Relaxed structures from a DFT study of Mg on Ir's site at the top of the slip by 1/6[11-2] on (111) in Ir (Fm-3m)

They can include metastable forms and reference structures, such as a clean host or a free molecule. Learned potentials proposed many of the starting structures, and made any amorphous part.

A guest at one site (Ir119Mg), relaxed in r2SCAN with the slip held:
120
Lattice="8.1569 -4.7094 0 0 9.4187 0 -0.571 1.2401 22.2693" pbc="T T T"
Ir 5.439 -1.571 1.074
Ir 1.36 0.785 1.074
Ir 4.078 0.785 1.075
Ir 6.798 0.784 1.075
Ir -0.002 3.14 1.076
Ir 2.719 3.139 1.076
Ir 5.439 3.14 1.076
Ir 1.359 5.496 1.074
Ir 4.079 5.494 1.074
Ir 6.798 5.494 1.075
Ir -0.001 7.849 1.074
Ir 2.719 7.847 1.078
Ir 4.077 -0.785 3.292
Ir 6.794 -0.783 3.303
Ir 0.001 1.571 3.291
Ir 2.719 1.57 3.302
Ir 5.436 1.571 3.289
Ir 1.36 3.924 3.291
Ir 4.079 3.923 3.29
Ir 6.8 3.926 3.302
Ir 0 6.279 3.293
Ir 2.719 6.276 3.303
Ir 5.438 6.278 3.292
Ir 1.361 8.634 3.291
Ir 6.8 -2.36 5.518
Ir 2.72 0.001 5.52
Ir 5.445 -0.001 5.505
Ir 6.794 2.349 5.516
Ir 1.36 2.356 5.521
Ir 4.079 2.354 5.52
Ir 0.006 4.708 5.516
Ir 2.721 4.716 5.505
Ir 5.432 4.71 5.517
Ir 1.357 7.068 5.518
Ir 4.08 7.07 5.515
Ir -0.01 9.413 5.499
Ir 5.438 -1.567 7.731
Ir 1.356 0.783 7.715
Ir 4.077 0.787 7.74
Ir 6.796 0.782 7.732
Ir 0.014 3.136 7.743
Ir 2.719 3.138 7.74
Ir 5.423 3.131 7.746
Ir 1.364 5.493 7.732
Ir 4.076 5.494 7.732
Ir 6.801 5.491 7.733
Ir -0.001 7.853 7.734
Ir 2.722 7.862 7.744
Ir 4.077 -0.808 9.938
Ir 6.792 -0.784 9.935
Ir -0.01 1.577 9.923
Ir 5.451 1.569 9.939
Ir 1.338 3.934 9.937
Ir 4.085 3.936 9.939
Ir 6.801 3.926 9.938
Ir 0.004 6.279 9.936
Ir 2.718 6.273 9.934
Ir 5.44 6.284 9.935
Ir 1.362 8.623 9.925
Mg 2.727 1.575 10.011
Ir 0.807 0.467 12.224
Ir 4.841 2.794 12.245
Ir 4.862 -1.901 12.26
Ir 7.589 -1.9 12.254
Ir 3.536 0.424 12.301
Ir 6.223 0.461 12.259
Ir 7.583 2.812 12.258
Ir 2.136 2.85 12.3
Ir 0.785 5.16 12.262
Ir 3.511 5.16 12.258
Ir 6.227 5.16 12.258
Ir 2.148 7.522 12.254
Ir 7.589 -3.47 14.456
Ir 3.505 -1.122 14.483
Ir 6.225 -1.118 14.465
Ir 2.149 1.24 14.45
Ir 4.872 1.244 14.474
Ir 7.583 1.241 14.466
Ir 0.782 3.597 14.485
Ir 3.511 3.595 14.474
Ir 6.227 3.595 14.463
Ir 4.868 5.947 14.466
Ir 2.145 5.95 14.464
Ir 0.79 8.309 14.457
Ir 6.228 -2.686 16.682
Ir 2.146 -0.329 16.684
Ir 4.868 -0.33 16.687
Ir 7.586 -0.332 16.678
Ir 0.789 2.023 16.684
Ir 3.506 2.025 16.682
Ir 6.227 2.027 16.687
Ir 2.149 4.38 16.688
Ir 4.87 4.38 16.686
Ir 7.585 4.379 16.681
Ir 0.788 6.736 16.681
Ir 3.505 6.736 16.678
Ir 4.867 -1.901 18.903
Ir 7.585 -1.899 18.904
Ir 0.788 0.455 18.903
Ir 3.508 0.454 18.905
Ir 6.226 0.456 18.908
Ir 2.149 2.81 18.905
Ir 4.867 2.81 18.902
Ir 7.587 2.81 18.905
Ir 0.787 5.165 18.903
Ir 3.508 5.164 18.906
Ir 6.226 5.165 18.908
Ir 2.148 7.52 18.907
Ir 7.586 -3.469 21.124
Ir 3.508 -1.115 21.126
Ir 6.227 -1.116 21.123
Ir 2.147 1.241 21.122
Ir 4.865 1.241 21.128
Ir 7.587 1.241 21.125
Ir 0.79 3.595 21.122
Ir 3.507 3.593 21.124
Ir 6.225 3.595 21.125
Ir 2.147 5.949 21.123
Ir 4.867 5.95 21.125
Ir 0.789 8.304 21.126

A guest at one site (Ir119Mg), relaxed in r2SCAN with the slip held:
120
Lattice="8.1569 -4.7094 0 0 9.4187 0 -0.571 1.2401 22.2693" pbc="T T T"
Ir 5.434 -1.568 1.082
Ir 1.359 0.785 1.079
Ir 4.079 0.787 1.071
Ir 6.798 0.785 1.075
Ir 0 3.139 1.07
Ir 2.719 3.139 1.071
Ir 5.441 3.141 1.084
Ir 1.359 5.491 1.082
Ir 4.079 5.495 1.074
Ir 6.797 5.495 1.07
Ir 0 7.849 1.07
Ir 2.718 7.848 1.071
Ir 4.085 -0.788 3.283
Ir 6.803 -0.786 3.297
Ir 0.001 1.57 3.296
Ir 2.717 1.568 3.297
Ir 5.434 1.566 3.297
Ir 1.36 3.931 3.283
Ir 4.073 3.924 3.298
Ir 6.791 3.921 3.282
Ir -0.001 6.284 3.297
Ir 2.721 6.284 3.296
Ir 5.441 6.275 3.296
Ir 1.36 8.635 3.295
Ir 6.808 -2.36 5.528
Ir 2.724 -0.003 5.507
Ir 5.437 -0.005 5.517
Ir 4.069 2.349 5.53
Ir 1.36 2.362 5.507
Ir 6.796 2.355 5.518
Ir 0.003 4.71 5.519
Ir 2.715 4.711 5.517
Ir 5.438 4.707 5.518
Ir 1.36 7.075 5.528
Ir 4.08 7.068 5.519
Ir -0.007 9.414 5.503
Ir 5.438 -1.57 7.737
Mg 1.353 0.782 7.747
Ir 4.079 0.784 7.737
Ir 6.797 0.784 7.732
Ir 0.005 3.141 7.737
Ir 2.719 3.14 7.737
Ir 5.44 3.141 7.733
Ir 1.36 5.494 7.737
Ir 4.077 5.494 7.732
Ir 6.795 5.494 7.733
Ir -0.001 7.847 7.733
Ir 2.722 7.853 7.739
Ir 4.063 -0.775 9.932
Ir 6.795 -0.788 9.937
Ir 5.443 1.574 9.936
Ir 1.362 3.907 9.931
Ir 4.086 3.928 9.937
Ir 6.808 3.93 9.922
Ir -0.003 6.275 9.935
Ir 2.715 6.278 9.938
Ir 5.434 6.28 9.934
Ir -0.008 1.566 9.955
Ir 2.735 1.58 9.954
Ir 1.354 8.629 9.953
Ir 4.867 -1.896 12.259
Ir 7.584 -1.896 12.272
Ir 3.508 0.448 12.269
Ir 0.797 0.461 12.253
Ir 6.223 0.46 12.261
Ir 2.142 2.813 12.268
Ir 4.861 2.807 12.262
Ir 7.588 2.81 12.255
Ir 0.791 5.163 12.26
Ir 3.509 5.159 12.261
Ir 6.227 5.167 12.254
Ir 2.15 7.516 12.271
Ir 7.586 -3.471 14.466
Ir 3.507 -1.117 14.472
Ir 6.227 -1.114 14.464
Ir 2.147 1.24 14.468
Ir 4.867 1.24 14.467
Ir 7.586 1.241 14.463
Ir 0.786 3.596 14.471
Ir 3.508 3.595 14.468
Ir 6.228 3.596 14.465
Ir 4.868 5.948 14.463
Ir 2.149 5.951 14.463
Ir 0.786 8.304 14.466
Ir 6.226 -2.684 16.682
Ir 2.149 -0.33 16.684
Ir 4.866 -0.329 16.686
Ir 7.586 -0.329 16.681
Ir 0.789 2.024 16.684
Ir 3.509 2.026 16.681
Ir 6.227 2.024 16.682
Ir 2.147 4.379 16.683
Ir 4.867 4.381 16.684
Ir 7.585 4.379 16.682
Ir 0.788 6.735 16.684
Ir 3.507 6.734 16.681
Ir 4.867 -1.9 18.905
Ir 7.587 -1.9 18.902
Ir 0.788 0.456 18.903
Ir 3.507 0.456 18.907
Ir 6.227 0.456 18.906
Ir 2.147 2.809 18.903
Ir 4.867 2.81 18.906
Ir 7.586 2.81 18.906
Ir 0.788 5.165 18.904
Ir 3.508 5.164 18.906
Ir 6.226 5.165 18.905
Ir 2.148 7.519 18.906
Ir 7.586 -3.469 21.124
Ir 3.509 -1.115 21.124
Ir 6.226 -1.114 21.125
Ir 2.147 1.241 21.123
Ir 4.867 1.24 21.125
Ir 7.586 1.241 21.124
Ir 0.788 3.595 21.124
Ir 3.508 3.595 21.126
Ir 6.225 3.595 21.124
Ir 2.148 5.95 21.124
Ir 4.866 5.949 21.124
Ir 0.788 8.303 21.125

A guest at one site (Ir119Mg), relaxed in r2SCAN with the slip held:
120
Lattice="8.1569 -4.7094 0 0 9.4187 0 -0.571 1.2401 22.2693" pbc="T T T"
Ir 5.441 -1.574 1.077
Ir 1.36 0.786 1.074
Ir 4.085 0.781 1.061
Ir 6.803 0.784 1.077
Ir 0 3.14 1.074
Ir 2.718 3.139 1.076
Ir 5.434 3.135 1.076
Ir 1.36 5.502 1.061
Ir 4.073 5.493 1.077
Ir 6.791 5.49 1.063
Ir -0.002 7.854 1.077
Ir 2.721 7.855 1.077
Ir 4.081 -0.782 3.297
Ir 6.808 -0.791 3.305
Ir -0.005 1.566 3.282
Ir 2.724 1.566 3.28
Ir 5.437 1.567 3.298
Ir 1.36 3.933 3.281
Ir 4.069 3.918 3.306
Ir 6.795 3.928 3.296
Ir 0.003 6.281 3.298
Ir 2.716 6.279 3.297
Ir 5.439 6.275 3.296
Ir 1.359 8.645 3.306
Ir 6.796 -2.354 5.517
Ir 2.721 -0.002 5.516
Ir 5.439 0 5.518
Mg 1.357 2.354 5.511
Ir 4.08 2.354 5.517
Ir 6.798 2.355 5.519
Ir -0.001 4.711 5.515
Ir 2.719 4.71 5.516
Ir 5.437 4.709 5.517
Ir 1.36 7.065 5.518
Ir 4.08 7.064 5.518
Ir -0.001 9.418 5.517
Ir 5.44 -1.565 7.733
Ir 1.358 0.782 7.746
Ir 4.068 0.789 7.723
Ir 6.795 0.782 7.733
Ir -0.002 3.139 7.747
Ir 2.724 3.143 7.747
Ir 5.436 3.143 7.732
Ir 1.358 5.484 7.722
Ir 4.08 5.491 7.732
Ir 6.808 5.5 7.723
Ir 0.004 7.848 7.734
Ir 2.715 7.848 7.733
Ir 4.073 -0.785 9.937
Ir -0.007 1.567 9.943
Ir 2.72 1.569 9.941
Ir 5.436 1.575 9.937
Ir 1.358 3.924 9.942
Ir 6.8 3.925 9.936
Ir -0.002 6.275 9.937
Ir 2.723 6.274 9.936
Ir 5.44 6.281 9.937
Ir 6.798 -0.776 9.953
Ir 4.077 3.924 9.951
Ir 1.368 8.631 9.953
Ir 4.868 -1.901 12.261
Ir 7.586 -1.898 12.268
Ir 0.79 0.454 12.267
Ir 3.508 0.456 12.265
Ir 6.226 0.451 12.255
Ir 2.146 2.809 12.261
Ir 4.869 2.811 12.264
Ir 7.584 2.811 12.261
Ir 0.79 5.165 12.265
Ir 3.508 5.165 12.264
Ir 6.228 5.166 12.259
Ir 2.143 7.521 12.255
Ir 7.585 -3.47 14.466
Ir 3.507 -1.115 14.463
Ir 6.225 -1.114 14.467
Ir 2.149 1.24 14.468
Ir 4.867 1.241 14.468
Ir 7.584 1.239 14.463
Ir 0.79 3.596 14.468
Ir 3.509 3.595 14.465
Ir 6.227 3.595 14.466
Ir 2.149 5.949 14.466
Ir 4.866 5.95 14.468
Ir 0.789 8.304 14.469
Ir 6.227 -2.683 16.683
Ir 2.149 -0.33 16.684
Ir 4.867 -0.33 16.684
Ir 7.588 -0.33 16.681
Ir 0.788 2.025 16.681
Ir 3.506 2.026 16.685
Ir 6.227 2.025 16.683
Ir 2.147 4.379 16.683
Ir 4.867 4.379 16.684
Ir 7.586 4.379 16.684
Ir 0.788 6.734 16.683
Ir 3.507 6.735 16.683
Ir 4.866 -1.9 18.905
Ir 7.586 -1.899 18.904
Ir 0.789 0.454 18.905
Ir 3.508 0.455 18.905
Ir 6.226 0.456 18.904
Ir 2.148 2.81 18.903
Ir 4.868 2.809 18.905
Ir 7.586 2.811 18.905
Ir 0.788 5.164 18.905
Ir 3.508 5.165 18.906
Ir 6.225 5.164 18.904
Ir 2.148 7.52 18.904
Ir 7.586 -3.47 21.119
Ir 3.507 -1.115 21.124
Ir 6.227 -1.114 21.12
Ir 2.147 1.24 21.119
Ir 4.864 1.242 21.131
Ir 7.585 1.24 21.119
Ir 0.789 3.595 21.128
Ir 3.507 3.596 21.12
Ir 6.226 3.594 21.124
Ir 2.148 5.949 21.12
Ir 4.87 5.951 21.132
Ir 0.789 8.302 21.132

A guest at one site (Ir119Mg), relaxed in r2SCAN with the slip held:
120
Lattice="8.1569 -4.7094 0 0 9.4187 0 -0.571 1.2401 22.2693" pbc="T T T"
Ir 5.441 -1.567 1.076
Ir 1.355 0.781 1.063
Ir 4.083 0.782 1.063
Ir 6.796 0.78 1.076
Ir 0.011 3.133 1.086
Ir 2.72 3.146 1.064
Ir 5.427 3.133 1.086
Ir 1.363 5.496 1.076
Ir 4.074 5.495 1.076
Ir 6.798 5.491 1.077
Ir -0.003 7.852 1.076
Ir 2.719 7.861 1.086
Ir 4.079 -0.787 3.296
Ir 6.797 -0.785 3.295
Ir -0.003 1.57 3.295
Mg 2.72 1.57 3.296
Ir 5.442 1.57 3.296
Ir 1.357 3.926 3.295
Ir 4.08 3.927 3.295
Ir 6.798 3.925 3.295
Ir 0 6.279 3.296
Ir 2.719 6.279 3.295
Ir 5.438 6.279 3.295
Ir 1.358 8.632 3.295
Ir 6.8 -2.351 5.516
Ir 2.72 -0.009 5.531
Ir 5.427 0.006 5.508
Ir 1.354 2.359 5.531
Ir 4.083 2.357 5.531
Ir 6.796 2.358 5.516
Ir -0.003 4.707 5.515
Ir 2.719 4.698 5.506
Ir 5.44 4.707 5.517
Ir 1.363 7.065 5.516
Ir 4.076 7.063 5.515
Ir 0.01 9.425 5.507
Ir 5.432 -1.569 7.732
Ir 1.363 0.786 7.734
Ir 4.077 0.785 7.734
Ir 6.793 0.789 7.732
Ir -0.009 3.143 7.747
Ir 2.718 3.138 7.733
Ir 5.448 3.145 7.746
Ir 1.357 5.489 7.732
Ir 4.08 5.488 7.732
Ir 6.802 5.499 7.733
Ir 0.006 7.849 7.732
Ir 2.718 7.841 7.748
Ir 4.08 -0.785 9.944
Ir 6.799 -0.787 9.932
Ir 0 1.567 9.944
Ir 2.72 1.571 9.934
Ir 5.437 1.57 9.943
Ir 1.36 3.925 9.942
Ir 4.078 3.924 9.944
Ir 6.795 3.924 9.93
Ir 0.001 6.278 9.94
Ir 2.718 6.281 9.931
Ir 5.438 6.28 9.939
Ir 1.358 8.635 9.944
Ir 4.867 -1.901 12.262
Ir 7.586 -1.899 12.262
Ir 0.788 0.455 12.263
Ir 3.507 0.455 12.262
Ir 6.227 0.456 12.263
Ir 2.148 2.808 12.262
Ir 4.868 2.81 12.261
Ir 7.585 2.81 12.259
Ir 0.788 5.166 12.262
Ir 3.508 5.165 12.26
Ir 6.226 5.164 12.262
Ir 2.148 7.52 12.265
Ir 7.585 -3.469 14.467
Ir 3.507 -1.115 14.468
Ir 6.227 -1.115 14.467
Ir 2.148 1.241 14.465
Ir 4.866 1.241 14.468
Ir 7.586 1.24 14.468
Ir 0.79 3.595 14.464
Ir 3.506 3.594 14.464
Ir 6.227 3.594 14.467
Ir 2.148 5.949 14.466
Ir 4.868 5.95 14.468
Ir 0.788 8.304 14.467
Ir 6.226 -2.685 16.683
Ir 2.148 -0.331 16.683
Ir 4.868 -0.329 16.683
Ir 7.585 -0.33 16.683
Ir 0.789 2.025 16.683
Ir 3.507 2.025 16.681
Ir 6.227 2.025 16.683
Ir 2.148 4.38 16.683
Ir 4.868 4.38 16.684
Ir 7.585 4.38 16.682
Ir 0.789 6.735 16.683
Ir 3.507 6.734 16.682
Ir 4.867 -1.9 18.904
Ir 7.586 -1.899 18.9
Ir 0.789 0.454 18.9
Ir 3.506 0.455 18.9
Ir 6.224 0.457 18.912
Ir 2.148 2.81 18.908
Ir 4.867 2.811 18.9
Ir 7.586 2.81 18.904
Ir 0.788 5.164 18.9
Ir 3.508 5.164 18.9
Ir 6.229 5.166 18.912
Ir 2.148 7.517 18.912
Ir 7.579 -3.473 21.111
Ir 3.509 -1.109 21.126
Ir 6.23 -1.12 21.126
Ir 2.148 1.242 21.124
Ir 4.874 1.237 21.11
Ir 7.592 1.239 21.126
Ir 0.789 3.595 21.125
Ir 3.506 3.594 21.125
Ir 6.223 3.59 21.125
Ir 4.861 5.948 21.127
Ir 2.148 5.956 21.111
Ir 0.786 8.31 21.127

A guest at one site (Ir119Mg), relaxed in r2SCAN with the slip held:
120
Lattice="8.1569 -4.7094 0 0 9.4187 0 -0.571 1.2401 22.2693" pbc="T T T"
Ir 5.438 -1.569 1.076
Mg 1.36 0.785 1.076
Ir 4.081 0.785 1.075
Ir 6.798 0.784 1.075
Ir -0.002 3.142 1.075
Ir 2.719 3.14 1.075
Ir 5.438 3.14 1.076
Ir 1.36 5.494 1.075
Ir 4.078 5.494 1.075
Ir 6.795 5.494 1.076
Ir -0.001 7.848 1.076
Ir 2.721 7.846 1.077
Ir 4.067 -0.779 3.285
Ir 6.794 -0.787 3.294
Ir -0.005 1.572 3.309
Ir 2.725 1.574 3.309
Ir 5.437 1.573 3.294
Ir 1.359 3.913 3.284
Ir 4.081 3.922 3.294
Ir 6.808 3.93 3.285
Ir 0.004 6.279 3.293
Ir 2.716 6.277 3.294
Ir 5.439 6.284 3.293
Ir 1.359 8.627 3.308
Ir 6.79 -2.351 5.531
Ir 2.719 0 5.517
Ir 5.435 0.004 5.516
Ir 1.36 2.353 5.517
Ir 4.085 2.358 5.531
Ir 6.803 2.355 5.516
Ir -0.002 4.704 5.515
Ir 2.721 4.704 5.516
Ir 5.442 4.714 5.516
Ir 1.359 7.057 5.53
Ir 4.073 7.065 5.515
Ir 0.001 9.419 5.517
Ir 5.44 -1.571 7.727
Ir 1.359 0.785 7.729
Ir 4.079 0.784 7.739
Ir 6.797 0.785 7.735
Ir 0.001 3.14 7.738
Ir 2.719 3.141 7.739
Ir 5.434 3.138 7.727
Ir 1.36 5.498 7.727
Ir 4.078 5.494 7.734
Ir 6.797 5.494 7.738
Ir -0.001 7.849 7.738
Ir 2.719 7.85 7.739
Ir 4.077 -0.787 9.94
Ir 6.796 -0.785 9.938
Ir 0.002 1.57 9.939
Ir 2.719 1.569 9.938
Ir 5.438 1.571 9.939
Ir 1.356 3.924 9.937
Ir 4.079 3.925 9.941
Ir 6.798 3.925 9.938
Ir 0.002 6.278 9.94
Ir 2.72 6.278 9.939
Ir 5.438 6.28 9.938
Ir 1.359 8.635 9.938
Ir 4.867 -1.9 12.261
Ir 7.587 -1.901 12.259
Ir 0.787 0.456 12.259
Ir 3.507 0.457 12.265
Ir 6.227 0.456 12.262
Ir 2.15 2.809 12.262
Ir 4.866 2.809 12.263
Ir 7.586 2.81 12.262
Ir 0.788 5.164 12.261
Ir 3.506 5.164 12.262
Ir 6.226 5.165 12.261
Ir 2.149 7.52 12.262
Ir 7.586 -3.469 14.465
Ir 3.508 -1.115 14.466
Ir 6.225 -1.114 14.466
Ir 2.148 1.241 14.466
Ir 4.868 1.24 14.467
Ir 7.586 1.24 14.467
Ir 0.789 3.594 14.465
Ir 3.51 3.596 14.469
Ir 6.226 3.595 14.465
Ir 2.148 5.95 14.465
Ir 4.866 5.949 14.466
Ir 0.788 8.303 14.466
Ir 6.227 -2.684 16.678
Ir 2.147 -0.33 16.678
Ir 4.864 -0.328 16.69
Ir 7.586 -0.33 16.677
Ir 0.789 2.025 16.687
Ir 3.508 2.026 16.678
Ir 6.226 2.025 16.683
Ir 2.148 4.38 16.679
Ir 4.87 4.382 16.691
Ir 7.586 4.379 16.678
Ir 0.789 6.732 16.69
Ir 3.507 6.734 16.682
Ir 4.871 -1.905 18.907
Ir 7.586 -1.9 18.904
Ir 0.788 0.457 18.905
Ir 3.515 0.451 18.891
Ir 6.232 0.454 18.907
Ir 2.147 2.809 18.905
Ir 4.863 2.805 18.906
Ir 7.584 2.816 18.907
Ir 0.788 5.172 18.892
Ir 3.502 5.164 18.907
Ir 6.22 5.161 18.891
Ir 2.15 7.525 18.907
Ir 7.581 -3.473 21.112
Ir 3.51 -1.113 21.126
Ir 6.238 -1.121 21.135
Ir 2.153 1.238 21.112
Ir 4.866 1.237 21.126
Ir 7.589 1.242 21.126
Ir 0.789 3.601 21.112
Ir 3.497 3.589 21.136
Ir 6.224 3.597 21.125
Ir 2.145 5.95 21.126
Ir 4.867 5.946 21.126
Ir 0.788 8.317 21.136
